Relaxed crystal structures

RhCu6 (R-3m), relaxed in r2SCAN:
{"group": "R-3m", "cell": {"a": 4.064, "c": 17.449}, "sites": [["Rh", "3a", 0, 0, 0], ["Cu", "6c", 0, 0, 0.1441], ["Cu", "6c", 0, 0, 0.2815], ["Cu", "6c", 0, 0, 0.4269]]}

NiCu6 (R-3m), relaxed in r2SCAN:
{"group": "R-3m", "cell": {"a": 3.998, "c": 17.146}, "sites": [["Ni", "3a", 0, 0, 0], ["Cu", "6c", 0, 0, 0.1424], ["Cu", "6c", 0, 0, 0.2856], ["Cu", "6c", 0, 0, 0.4274]]}

KCu3ZnAs2 (P2/m), relaxed in r2SCAN:
{"group": "P2/m", "cell": {"a": 7.135, "b": 4.207, "c": 9.048, "beta": 108.73}, "sites": [["K", "1a", 0, 0, 0], ["K", "1e", 0.5, 0.5, 0], ["Zn", "2m", 0.1654, 0, 0.4248], ["Cu", "2n", 0.6629, 0.5, 0.4329], ["Cu", "2m", 0.4654, 0, 0.333], ["Cu", "2n", 0.9655, 0.5, 0.3359], ["As", "2m", 0.2225, 0, 0.7236], ["As", "2n", 0.7187, 0.5, 0.724]]}
